Relaxed crystal structures

EuOCl (P4/nmm), relaxed in r2SCAN+rVV10:
{"group": "P4/nmm", "origin": 2, "cell": {"a": 3.916, "c": 6.837}, "sites": [["Eu", "2c", 0.25, 0.25, 0.1752], ["O", "2a", 0.75, 0.25, 0], ["Cl", "2c", 0.25, 0.25, 0.6313]]}

EuHO (P4/nmm), relaxed in r2SCAN+rVV10:
{"group": "P4/nmm", "origin": 2, "cell": {"a": 3.861, "c": 5.738}, "sites": [["Eu", "2c", 0.25, 0.25, 0.2049], ["O", "2a", 0.75, 0.25, 0], ["H", "2c", 0.25, 0.25, 0.614]]}

EuOCl (P4/nmm), relaxed in r2SCAN+rVV10:
{"group": "P4/nmm", "origin": 2, "cell": {"a": 4.169, "c": 9.033}, "sites": [["Eu", "2c", 0.25, 0.25, 0.1121], ["O", "2a", 0.75, 0.25, 0], ["Cl", "2c", 0.25, 0.25, 0.392]]}
